Relaxed structures from a DFT study of these cases:
- an O vacancy with added 2 H near the interface of amorphous HfO2 on monolayer WSe2
- an O vacancy near the interface of amorphous HfO2 on monolayer WSe2

They can include metastable forms and reference structures, such as a clean host or a free molecule. Learned potentials proposed many of the starting structures, and made any amorphous part.

A periodic cell (H10Hf50O103Se32W16), relaxed in r2SCAN+rVV10:
211
Lattice="13.1978 0 0 0 11.4296 0 0 0 20.1295" pbc="T T T"
Se 5.261 0.698 1.408
Se 10.26 3.486 1.547
Se 5.227 6.389 1.542
Se 8.584 6.392 1.492
Se 1.983 0.61 1.642
Se 8.577 0.629 1.589
Se 11.902 0.657 1.575
Se 0.335 3.492 1.577
Se 3.614 3.466 1.622
Se 6.896 3.495 1.556
Se 11.902 6.348 1.561
Se 1.969 6.361 1.592
Se 0.328 9.213 1.578
Se 10.273 9.235 1.551
Se 3.571 9.304 1.634
Se 6.958 9.298 1.576
W 5.278 2.42 3.247
W 8.599 2.564 3.201
W 11.879 2.551 3.249
W 0.324 5.396 3.247
W 3.623 5.431 3.235
W 10.221 5.411 3.19
W 6.928 5.466 3.165
W 5.263 8.306 3.194
W 8.638 8.268 3.194
W 11.882 8.254 3.235
W 10.277 11.109 3.236
W 6.782 11.256 3.235
W 1.949 2.534 3.269
W 1.943 8.259 3.261
W 0.292 11.093 3.275
W 3.777 11.224 3.264
Se 6.952 3.531 4.829
Se 5.294 6.407 4.833
Se 6.946 9.263 4.838
Se 2.003 0.612 4.918
Se 8.575 0.658 4.877
Se 11.87 0.659 4.94
Se 0.307 3.508 4.93
Se 3.62 3.497 4.879
Se 10.21 3.527 4.876
Se 11.851 6.345 4.896
Se 1.966 6.352 4.913
Se 8.573 6.37 4.85
Se 0.311 9.191 4.933
Se 10.236 9.213 4.904
Se 3.642 9.253 4.9
Se 5.378 0.72 5.136
H 3.004 5.831 7.006
H 5.995 6.557 6.994
O 5.299 3.481 7.222
H 8.451 7.123 7.266
H 0.453 0.341 7.404
O 1.089 2.139 7.715
O 11.076 2.543 7.735
O 3.595 6.109 7.724
O 0.185 10.891 7.709
Hf 5.868 1.737 7.856
O 6.254 6.249 7.883
O 8.392 7.755 8.001
O 4.053 0.981 8.226
O 2.851 9.448 8.211
H 8.06 1.383 8.527
Hf 12.815 3.193 8.507
O 13.19 5.071 8.504
O 1.103 7.68 8.554
Hf 5.055 4.719 8.734
O 11.967 8.647 8.889
O 6.143 11.281 8.905
O 10.709 6.387 8.989
Hf 2.458 1.927 9.086
Hf 3.077 7.565 9.075
Hf 0.736 9.668 9.067
O 3.252 3.855 9.219
O 5.137 8.688 9.227
Hf 10.122 2.067 9.293
Hf 10.029 8.245 9.267
Hf 4.151 10.526 9.271
Hf 12.755 6.728 9.512
Hf 6.807 7.479 9.464
O 5.967 2.871 9.559
O 8.843 3.7 9.577
O 9.877 11.305 9.661
O 2.168 0.017 9.816
O 8.137 9.231 9.843
Hf 7.821 11.193 9.929
O 11.919 1.298 10.107
O 4.455 6.364 10.098
O 0.882 2.922 10.182
O 6.625 5.38 10.234
O 11.338 3.608 10.262
Hf 9.943 5.189 10.565
O 1.917 6.247 10.589
O 2.313 9.064 10.631
O 8.849 7.043 10.703
O 13.098 10.516 10.882
Hf 7.279 3.433 10.979
Hf 2.364 4.316 11.044
O 8.563 1.51 11.146
O 3.23 2.163 11.13
O 0.005 7.943 11.168
O 10.524 9.025 11.174
Hf 11.234 11.095 11.219
O 4.378 10.784 11.334
O 11.596 6.045 11.357
O 6.463 7.879 11.577
H 9.394 1.585 11.689
Hf 12.663 2.633 11.729
O 7.107 10.538 11.701
Hf 1.715 10.945 11.835
Hf 5.314 6.106 11.924
O 8.879 4.341 12.102
Hf 1.816 7.715 12.123
Hf 8.506 8.742 12.084
O 6.357 1.86 12.184
O 3.818 4.764 12.313
Hf 4.426 1.292 12.412
O 11.017 1.364 12.428
O 0.871 4.19 12.36
O 3.907 7.831 12.472
O 0.676 1.182 12.626
O 6.338 4.421 12.558
Hf 5.328 9.385 12.638
Hf 11.776 7.615 12.651
O 9.356 10.645 12.912
O 1.42 9.446 13.159
O 2.951 0.185 13.312
Hf 7.63 0.482 13.253
O 11.799 3.674 13.284
O 0.489 7.01 13.534
O 9.808 8.037 13.486
O 7.21 8.958 13.721
O 12.006 9.443 13.713
O 5.602 11.315 13.668
O 8.586 2.22 13.794
O 3.701 2.499 13.946
Hf 7.876 4.219 13.945
Hf 0.043 5.015 14.119
O 8.008 6.223 14.125
O 11.463 6.163 14.132
O 5.295 6.322 14.079
Hf 10.571 2.407 14.218
Hf 4.321 4.36 14.419
Hf 1.865 1.519 14.463
O 2.725 5.599 14.54
O 4.87 9.008 14.646
O 0.651 3.073 14.798
Hf 10.32 9.96 14.768
O 10.693 0.546 14.99
O 6.27 3.837 15.078
O 9.621 4.227 15.127
Hf 6.68 7.569 15.146
Hf 0.399 9.322 15.135
O 7.661 0.039 15.2
Hf 9.785 6.47 15.182
Hf 3.553 7.288 15.256
O 1.198 11.247 15.424
Hf 5.593 10.752 15.651
O 2.233 8.679 15.756
O 10.17 8.303 15.979
O 11.472 2.608 16.087
O 13.167 5.123 16.11
O 11.974 10.12 16.188
O 2.282 2.082 16.443
O 5.225 7.114 16.437
O 4.223 3.998 16.5
O 7.972 6.83 16.489
O 13.171 7.807 16.596
O 6.661 9.384 16.669
O 6.037 1.139 16.766
O 3.975 11.094 16.826
O 8.105 2.863 16.916
Hf 0.221 3.192 16.894
O 9.584 10.685 16.874
Hf 11.419 0.563 17.007
O 2.969 6.539 17.039
Hf 8.226 0.783 17.101
Hf 6.174 3.389 17.094
O 10.256 5.805 17.069
Hf 10.096 3.723 17.274
Hf 1.929 0.128 17.398
O 0.064 1.167 17.568
Hf 12.414 6.148 17.81
Hf 1.72 7.968 17.81
O 9.966 1.638 17.918
Hf 10.591 9 17.863
Hf 3.179 3.132 18.071
O 11.91 4.101 18.137
O 6.437 5.133 18.057
Hf 4.703 6.437 18.247
O 1.368 9.91 18.228
O 1.385 3.766 18.351
Hf 8.1 6.42 18.392
Hf 5.016 0.548 18.544
O 8.786 8.42 18.635
O 7.295 0.019 18.674
O 5.169 2.632 18.675
Hf 6.937 9.414 18.695
O 11.453 10.677 18.739
O 3.056 1.155 18.783
O 11.37 7.529 18.786
O 9.004 4.589 18.922
O 0.802 6.598 18.853
O 3.588 8.025 18.943
O 6.409 7.459 18.951
O 3.58 4.955 19.14
O 5.121 10.074 19.135
H 4.05 8.871 19.198
H 12.285 10.606 19.227
H 2.671 5.279 19.306
H 8.557 4.02 19.568

A periodic cell (H10Hf50O103Se32W16, charge +2), relaxed in r2SCAN+rVV10:
211
Lattice="13.1978 0 0 0 11.4296 0 0 0 20.1295" pbc="T T T"
Se 8.622 0.666 1.549
Se 6.934 3.518 1.529
Se 10.284 3.514 1.548
Se 8.604 6.412 1.524
Se 1.971 0.654 1.619
Se 5.272 0.69 1.6
Se 11.912 0.669 1.594
Se 0.339 3.518 1.581
Se 3.601 3.491 1.6
Se 1.973 6.392 1.596
Se 5.242 6.385 1.553
Se 11.913 6.382 1.561
Se 0.343 9.244 1.589
Se 3.598 9.282 1.61
Se 6.961 9.272 1.561
Se 10.271 9.258 1.569
W 5.292 2.601 3.241
W 8.612 2.58 3.194
W 0.325 5.425 3.249
W 3.614 5.417 3.232
W 6.946 5.44 3.172
W 10.251 5.43 3.198
W 5.282 8.315 3.202
W 8.607 8.307 3.21
W 11.894 8.279 3.243
W 6.966 11.172 3.227
W 10.253 11.153 3.246
W 1.965 2.558 3.275
W 11.891 2.572 3.254
W 1.985 8.295 3.268
W 0.336 11.134 3.285
W 3.634 11.157 3.286
Se 6.988 3.555 4.841
Se 5.295 6.392 4.824
Se 8.589 6.383 4.841
Se 5.335 0.708 4.927
Se 8.602 0.698 4.896
Se 11.881 0.674 4.934
Se 0.315 3.537 4.932
Se 3.616 3.526 4.906
Se 10.226 3.545 4.884
Se 1.97 6.376 4.905
Se 11.867 6.374 4.909
Se 0.328 9.221 4.938
Se 3.658 9.232 4.925
Se 6.946 9.248 4.872
Se 10.24 9.239 4.907
Se 1.983 0.66 4.954
H 5.858 6.691 7.026
H 2.916 5.783 7.073
O 5.376 3.441 7.2
H 8.499 7.08 7.259
H 0.424 0.381 7.46
O 1.036 2.107 7.715
O 3.576 6.103 7.707
O 0.196 10.887 7.662
O 11.058 2.495 7.781
O 6.176 6.324 7.868
Hf 5.864 1.72 7.954
O 8.436 7.733 7.973
O 4.045 0.946 8.235
O 2.874 9.394 8.196
H 7.98 1.337 8.402
O 13.166 5.086 8.436
Hf 12.789 3.213 8.505
O 1.099 7.681 8.518
Hf 5.04 4.722 8.691
O 11.992 8.648 8.888
O 6.125 11.194 8.885
O 10.743 6.385 9.013
Hf 0.733 9.669 9.037
Hf 2.426 1.891 9.08
O 3.251 3.777 9.131
Hf 3.031 7.514 9.122
Hf 10.064 8.239 9.256
O 5.072 8.544 9.347
Hf 4.14 10.464 9.283
Hf 10.121 2.038 9.377
Hf 12.796 6.711 9.54
Hf 6.891 7.461 9.464
O 5.924 2.85 9.586
O 8.856 3.711 9.554
O 9.91 11.238 9.646
O 8.168 9.203 9.848
O 2.145 11.399 9.79
Hf 7.833 11.198 9.909
O 6.548 5.445 10.144
O 11.893 1.279 10.217
O 0.891 2.974 10.164
O 4.134 6.024 10.202
O 11.361 3.601 10.274
Hf 9.96 5.184 10.574
O 1.698 6.249 10.57
O 2.287 9.038 10.618
O 8.832 7.008 10.683
O 13.088 10.498 10.858
O 8.479 1.475 10.993
Hf 7.346 3.336 10.96
Hf 2.443 4.381 10.97
O 3.2 2.128 11.112
O 13.154 7.972 11.209
O 10.53 8.97 11.172
Hf 11.22 11.009 11.228
O 4.336 10.769 11.334
O 11.604 6.019 11.395
O 6.45 7.825 11.575
Hf 12.735 2.698 11.736
O 7.094 10.508 11.67
Hf 1.696 10.957 11.818
Hf 5.276 6.055 11.897
H 10.027 1.65 12.034
O 8.915 4.297 12.094
Hf 1.762 7.731 12.135
Hf 8.491 8.722 12.066
O 6.341 1.879 12.226
Hf 4.404 1.302 12.421
O 0.939 4.212 12.354
O 3.815 4.664 12.382
O 3.874 7.79 12.425
O 10.893 1.423 12.453
O 6.399 4.433 12.465
O 0.599 1.169 12.645
Hf 5.311 9.36 12.585
Hf 11.747 7.602 12.675
O 9.388 10.64 12.852
Hf 7.647 0.502 13.173
O 1.415 9.471 13.15
O 2.914 0.202 13.3
O 11.865 3.656 13.33
O 9.784 8.014 13.482
O 0.469 7.096 13.615
O 5.604 11.298 13.614
O 7.196 8.946 13.696
O 11.967 9.487 13.68
O 8.598 2.231 13.792
Hf 7.836 4.2 13.911
O 3.689 2.464 13.993
O 7.994 6.196 14.101
O 5.242 6.271 14.061
Hf 0.125 5.045 14.154
O 11.477 6.144 14.167
Hf 10.566 2.513 14.316
Hf 1.848 1.51 14.485
Hf 4.235 4.349 14.452
O 2.623 5.608 14.539
O 4.84 8.991 14.595
O 0.693 3.105 14.843
Hf 10.289 10 14.761
O 10.668 0.602 15.004
O 6.214 3.82 15.034
O 7.694 0.009 15.132
O 9.607 4.237 15.149
Hf 6.646 7.537 15.075
Hf 0.37 9.313 15.107
Hf 9.768 6.471 15.166
Hf 3.511 7.295 15.241
O 1.193 11.234 15.438
Hf 5.601 10.747 15.575
O 2.2 8.684 15.771
O 10.197 8.307 15.948
O 11.482 2.641 16.148
O 13.175 5.143 16.149
O 11.964 10.15 16.155
O 7.953 6.884 16.436
O 5.2 7.13 16.4
O 2.29 2.07 16.475
O 4.2 4.014 16.535
O 13.126 7.852 16.648
O 6.645 9.39 16.622
O 6.042 1.131 16.685
O 3.992 11.079 16.805
O 8.102 2.87 16.899
Hf 0.232 3.213 16.933
O 9.589 10.678 16.881
Hf 11.418 0.572 17.019
Hf 8.226 0.784 17.038
O 2.955 6.547 17.034
Hf 6.167 3.382 17.054
O 10.162 5.826 17.116
Hf 10.083 3.733 17.335
Hf 1.919 0.119 17.407
O 0.067 1.171 17.581
Hf 12.407 6.172 17.843
Hf 1.718 7.985 17.818
Hf 10.633 8.991 17.823
O 9.949 1.636 17.924
O 6.455 5.134 18
Hf 3.19 3.11 18.098
O 11.899 4.138 18.178
Hf 4.717 6.433 18.203
Hf 8.135 6.424 18.317
O 1.38 9.918 18.289
O 1.396 3.74 18.409
Hf 5.026 0.511 18.453
O 7.29 0.024 18.615
O 8.804 8.426 18.605
Hf 6.958 9.404 18.606
O 5.201 2.589 18.657
O 11.503 10.657 18.728
O 3.08 1.121 18.794
O 11.345 7.527 18.829
O 0.804 6.608 18.87
O 6.426 7.458 18.918
O 3.613 8.027 18.931
O 8.97 4.581 18.965
O 3.602 4.959 19.143
H 12.384 10.55 19.118
H 4.084 8.87 19.175
O 5.166 10.09 19.178
H 2.688 5.284 19.277
H 8.434 4.016 19.539

A periodic cell (H10Hf50O103Se32W16, charge +1, net moment 1 μB), relaxed in r2SCAN+rVV10:
211
Lattice="13.1978 0 0 0 11.4296 0 0 0 20.1295" pbc="T T T"
Se 8.635 0.646 1.528
Se 6.953 3.498 1.513
Se 10.293 3.494 1.533
Se 5.264 6.367 1.534
Se 8.623 6.386 1.512
Se 10.29 9.227 1.542
Se 6.984 9.252 1.544
Se 1.987 0.629 1.586
Se 11.93 0.649 1.559
Se 5.292 0.67 1.577
Se 0.351 3.5 1.553
Se 3.62 3.473 1.572
Se 1.992 6.371 1.577
Se 11.931 6.352 1.554
Se 0.361 9.217 1.568
Se 3.621 9.26 1.589
W 1.977 2.534 3.239
W 11.907 2.549 3.229
W 5.307 2.58 3.221
W 8.626 2.557 3.182
W 0.346 5.399 3.232
W 3.633 5.397 3.21
W 6.962 5.418 3.157
W 10.268 5.405 3.19
W 2.004 8.275 3.247
W 5.303 8.295 3.185
W 8.628 8.285 3.194
W 11.912 8.256 3.224
W 10.278 11.126 3.21
W 6.98 11.15 3.21
W 0.352 11.114 3.254
W 3.647 11.138 3.258
Se 6.995 3.532 4.832
Se 5.311 6.371 4.809
Se 8.604 6.363 4.831
Se 1.994 0.641 4.928
Se 11.898 0.65 4.906
Se 5.339 0.686 4.905
Se 8.634 0.661 4.86
Se 0.336 3.507 4.906
Se 3.619 3.502 4.872
Se 10.247 3.515 4.873
Se 1.99 6.355 4.884
Se 11.889 6.352 4.894
Se 0.348 9.205 4.916
Se 3.676 9.216 4.904
Se 6.965 9.228 4.857
Se 10.261 9.221 4.885
H 5.886 6.676 7.017
H 7.63 1.54 7.059
H 2.887 5.827 7.079
O 5.246 3.566 7.178
H 8.489 7.088 7.303
H 0.392 0.402 7.5
O 3.542 6.159 7.708
O 0.154 10.915 7.715
O 0.991 2.156 7.759
H 7.956 1.492 7.903
Hf 5.767 1.827 7.866
O 11.021 2.465 7.92
O 6.184 6.331 7.875
O 8.411 7.763 7.993
O 3.968 0.988 8.17
O 2.856 9.468 8.198
O 13.126 5.089 8.506
Hf 12.741 3.214 8.614
O 1.077 7.723 8.558
Hf 4.994 4.786 8.731
O 6.146 11.35 8.85
O 11.964 8.687 8.917
O 10.709 6.428 9.007
Hf 2.404 1.942 9.099
Hf 3.034 7.607 9.099
Hf 0.69 9.709 9.107
O 3.198 3.866 9.204
Hf 4.149 10.553 9.244
Hf 10.034 8.285 9.294
O 5.121 8.694 9.26
O 5.895 2.938 9.54
Hf 12.755 6.749 9.549
Hf 6.837 7.502 9.467
Hf 10.105 2.049 9.563
O 8.84 3.751 9.56
O 2.141 0.017 9.797
O 9.888 11.272 9.786
O 8.14 9.219 9.856
Hf 7.808 11.212 9.94
O 4.291 6.298 10.135
O 0.852 2.932 10.245
O 6.562 5.444 10.188
O 11.859 1.306 10.379
O 11.338 3.629 10.387
Hf 9.93 5.215 10.567
O 1.773 6.264 10.606
O 2.291 9.07 10.633
O 8.811 7.042 10.708
O 8.35 1.536 10.88
Hf 7.287 3.402 10.944
O 13.114 10.557 10.942
Hf 2.333 4.357 11.046
O 3.218 2.139 11.118
O 13.165 8.003 11.201
O 10.512 8.981 11.214
O 4.336 10.806 11.315
O 11.58 6.087 11.377
Hf 11.228 11.051 11.427
O 6.418 7.88 11.565
O 7.085 10.532 11.686
Hf 1.765 10.999 11.83
Hf 12.682 2.631 11.871
Hf 5.276 6.104 11.902
O 8.85 4.371 12.073
Hf 1.763 7.744 12.136
Hf 8.473 8.729 12.079
O 6.334 1.91 12.234
O 3.776 4.763 12.34
Hf 4.429 1.315 12.418
O 0.874 4.241 12.413
O 6.321 4.441 12.521
O 3.855 7.845 12.466
Hf 5.285 9.389 12.613
O 0.806 1.24 12.669
Hf 11.725 7.648 12.665
O 11.279 1.218 12.793
O 9.368 10.679 12.88
Hf 7.649 0.526 13.175
O 1.399 9.508 13.168
O 3.003 0.174 13.357
O 11.797 3.708 13.375
O 9.761 8.043 13.495
O 0.46 7.104 13.606
O 11.912 9.572 13.612
O 5.625 11.322 13.627
O 8.581 2.254 13.732
O 7.154 8.951 13.696
Hf 7.866 4.237 13.899
O 3.715 2.516 13.957
O 7.992 6.238 14.084
O 5.255 6.333 14.059
Hf 0.049 5.062 14.168
O 11.459 6.196 14.157
Hf 10.542 2.411 14.281
Hf 4.318 4.384 14.423
Hf 1.917 1.542 14.479
O 2.701 5.61 14.58
O 4.804 9.023 14.633
O 0.712 3.127 14.848
Hf 10.246 10.059 14.798
Hf 0.362 9.432 15.037
O 6.274 3.878 15.065
O 9.605 4.255 15.13
Hf 6.656 7.554 15.101
O 7.711 11.355 15.121
Hf 9.763 6.494 15.163
O 10.195 0.673 15.328
Hf 3.503 7.303 15.27
O 1.258 11.249 15.443
Hf 5.63 10.742 15.578
O 2.05 8.597 15.783
O 10.187 8.36 15.926
O 11.956 10.352 15.982
O 11.519 2.6 16.116
O 13.171 5.194 16.176
O 7.971 6.845 16.439
O 5.205 7.111 16.409
O 2.324 2.083 16.478
O 4.248 3.995 16.51
O 6.087 1.138 16.649
O 6.693 9.353 16.592
O 4.025 11.075 16.82
O 8.154 2.853 16.873
Hf 0.26 3.217 16.914
O 12.87 8.034 16.856
Hf 8.333 0.777 16.957
Hf 6.221 3.402 17.067
O 10.231 5.831 17.084
O 2.956 6.594 17.08
Hf 11.419 0.577 17.156
O 9.643 10.595 17.162
Hf 10.109 3.726 17.277
Hf 1.971 0.155 17.422
O 0.109 1.191 17.602
Hf 1.684 8.017 17.841
Hf 10.829 8.892 17.799
Hf 12.383 6.12 17.931
O 9.987 1.682 18.015
O 6.465 5.146 18.037
Hf 3.24 3.13 18.084
O 11.917 4.093 18.184
Hf 4.748 6.489 18.236
Hf 8.177 6.436 18.332
O 1.399 9.961 18.324
Hf 5.104 0.515 18.437
O 1.441 3.773 18.375
O 7.334 0.054 18.552
O 8.881 8.371 18.592
Hf 7.098 9.433 18.56
O 5.25 2.596 18.654
O 11.778 10.529 18.687
O 3.138 1.142 18.793
O 9.016 4.577 18.925
O 0.817 6.621 18.892
O 6.472 7.5 18.907
O 3.613 8.1 18.917
H 12.723 10.404 18.904
O 11.265 7.393 18.952
O 3.64 4.981 19.134
H 4.115 8.932 19.145
H 2.718 5.294 19.235
O 5.272 10.093 19.151
H 8.497 3.992 19.495

A periodic cell (H10Hf50O103Se32W16, charge +1, net moment 1 μB), relaxed in r2SCAN+rVV10:
211
Lattice="13.1978 0 0 0 11.4296 0 0 0 20.1295" pbc="T T T"
Se 8.576 0.61 1.55
Se 6.902 3.457 1.53
Se 5.214 6.33 1.546
Se 8.572 6.349 1.535
Se 1.924 0.596 1.584
Se 5.241 0.629 1.581
Se 11.87 0.613 1.569
Se 3.571 3.433 1.584
Se 0.293 3.458 1.572
Se 10.233 3.453 1.558
Se 1.938 6.323 1.588
Se 11.872 6.311 1.565
Se 0.301 9.174 1.573
Se 3.567 9.206 1.581
Se 6.933 9.213 1.562
Se 10.232 9.189 1.56
W 5.257 2.535 3.238
W 8.562 2.514 3.213
W 0.291 5.361 3.244
W 3.578 5.351 3.225
W 6.905 5.385 3.17
W 10.218 5.362 3.212
W 1.948 8.234 3.25
W 8.566 8.246 3.217
W 11.856 8.213 3.236
W 5.251 8.257 3.195
W 3.578 11.081 3.242
W 6.92 11.113 3.23
W 10.233 11.089 3.225
W 1.929 2.498 3.252
W 11.844 2.508 3.251
W 0.295 11.076 3.259
Se 6.932 3.493 4.848
Se 5.253 6.332 4.822
Se 8.548 6.32 4.849
Se 1.944 0.597 4.927
Se 5.255 0.628 4.885
Se 8.567 0.624 4.884
Se 11.848 0.607 4.926
Se 0.285 3.467 4.919
Se 3.571 3.461 4.899
Se 10.195 3.477 4.902
Se 1.938 6.317 4.897
Se 11.84 6.314 4.913
Se 0.296 9.165 4.923
Se 3.614 9.177 4.906
Se 6.905 9.186 4.881
Se 10.21 9.181 4.899
H 7.07 1.46 6.462
H 5.82 6.729 7.056
O 5.283 3.494 7.22
H 2.832 5.749 7.187
H 8.534 7.052 7.33
H 0.416 0.398 7.526
O 3.549 6.138 7.706
O 0.183 10.899 7.697
O 1.002 2.14 7.766
O 11.044 2.483 7.903
O 6.162 6.354 7.88
Hf 5.878 1.772 7.96
O 8.449 7.748 7.996
O 4.019 0.972 8.199
O 2.884 9.431 8.19
H 8.074 1.371 8.548
O 13.15 5.09 8.491
Hf 12.761 3.215 8.631
O 1.094 7.72 8.554
Hf 5.026 4.756 8.728
O 11.988 8.686 8.921
O 6.119 11.271 8.924
O 10.736 6.427 9.033
Hf 2.437 1.928 9.093
Hf 3.041 7.574 9.125
Hf 0.708 9.703 9.111
O 3.223 3.83 9.181
Hf 10.063 8.289 9.311
O 5.085 8.602 9.32
Hf 4.141 10.524 9.269
Hf 10.092 2.047 9.518
Hf 6.881 7.507 9.477
O 5.951 2.966 9.6
O 8.859 3.752 9.601
Hf 12.788 6.74 9.568
O 9.925 11.277 9.777
O 2.153 11.427 9.785
O 8.168 9.237 9.851
Hf 7.851 11.246 9.927
O 0.894 2.956 10.248
O 6.555 5.515 10.179
O 4.15 6.117 10.206
O 11.868 1.336 10.361
O 11.363 3.646 10.374
Hf 9.966 5.218 10.6
O 1.691 6.275 10.613
O 2.306 9.066 10.626
O 8.837 7.056 10.721
O 13.135 10.586 10.94
O 8.419 1.502 11.041
Hf 7.345 3.37 10.995
Hf 2.394 4.404 11.018
O 3.233 2.1 11.115
O 13.165 8.042 11.212
O 10.534 8.997 11.224
O 4.318 10.792 11.344
O 11.616 6.091 11.403
Hf 11.248 11.084 11.418
O 6.43 7.876 11.574
O 7.101 10.531 11.688
Hf 1.788 11.025 11.831
Hf 12.715 2.662 11.863
Hf 5.28 6.094 11.9
O 8.904 4.375 12.115
Hf 1.76 7.77 12.145
Hf 8.488 8.753 12.08
O 6.336 1.927 12.262
Hf 4.436 1.319 12.442
O 0.925 4.263 12.41
O 3.807 4.709 12.384
O 6.379 4.466 12.507
O 3.861 7.833 12.456
Hf 5.303 9.388 12.604
O 0.826 1.259 12.674
Hf 11.735 7.669 12.675
O 11.307 1.243 12.789
O 9.396 10.685 12.887
Hf 7.675 0.544 13.148
O 1.414 9.533 13.168
O 3.012 0.18 13.382
O 11.838 3.726 13.382
O 9.775 8.055 13.504
O 0.473 7.146 13.633
O 11.928 9.583 13.633
O 5.647 11.322 13.621
O 7.171 8.952 13.703
O 8.594 2.269 13.78
Hf 7.88 4.245 13.924
O 3.729 2.507 13.993
O 8.011 6.245 14.093
O 5.256 6.324 14.063
Hf 0.092 5.078 14.169
O 11.485 6.211 14.171
Hf 10.568 2.425 14.275
Hf 4.299 4.389 14.445
Hf 1.925 1.545 14.489
O 2.684 5.627 14.584
O 4.815 9.024 14.624
Hf 10.253 10.067 14.8
O 0.743 3.148 14.863
Hf 0.369 9.431 15.042
O 6.265 3.889 15.067
O 9.633 4.273 15.146
Hf 6.665 7.55 15.089
O 7.738 11.354 15.116
Hf 9.784 6.505 15.165
O 10.226 0.683 15.328
Hf 3.511 7.316 15.268
O 1.258 11.254 15.455
Hf 5.654 10.747 15.561
O 2.069 8.615 15.795
O 10.191 8.368 15.935
O 11.964 10.342 16.009
O 11.541 2.61 16.119
O 13.19 5.204 16.186
O 7.976 6.85 16.439
O 5.212 7.118 16.406
O 2.332 2.085 16.499
O 4.247 4.008 16.539
O 6.1 1.146 16.636
O 6.703 9.349 16.582
O 4.042 11.077 16.815
Hf 8.346 0.787 16.942
O 8.163 2.868 16.875
Hf 0.275 3.23 16.922
O 12.89 8.035 16.86
Hf 6.224 3.397 17.063
O 10.235 5.851 17.105
O 2.965 6.596 17.08
Hf 11.433 0.587 17.156
O 9.652 10.607 17.169
Hf 10.124 3.736 17.274
Hf 1.978 0.153 17.427
O 0.12 1.196 17.614
Hf 1.699 8.02 17.846
Hf 10.844 8.906 17.799
Hf 12.394 6.134 17.932
O 9.998 1.696 18.012
O 6.477 5.14 18.041
Hf 3.247 3.122 18.103
O 11.927 4.108 18.19
Hf 4.759 6.478 18.225
Hf 8.19 6.434 18.322
O 1.415 9.962 18.345
Hf 5.115 0.506 18.422
O 1.449 3.766 18.402
O 7.34 0.051 18.534
Hf 7.11 9.428 18.536
O 8.893 8.37 18.602
O 5.262 2.584 18.659
O 11.782 10.544 18.706
O 3.15 1.13 18.807
O 9.029 4.578 18.934
O 0.83 6.625 18.901
O 6.48 7.496 18.91
O 3.633 8.091 18.921
H 12.729 10.416 18.912
O 11.296 7.421 18.966
H 4.142 8.923 19.139
O 3.647 4.982 19.152
H 2.723 5.295 19.235
O 5.29 10.089 19.158
H 8.486 3.982 19.468
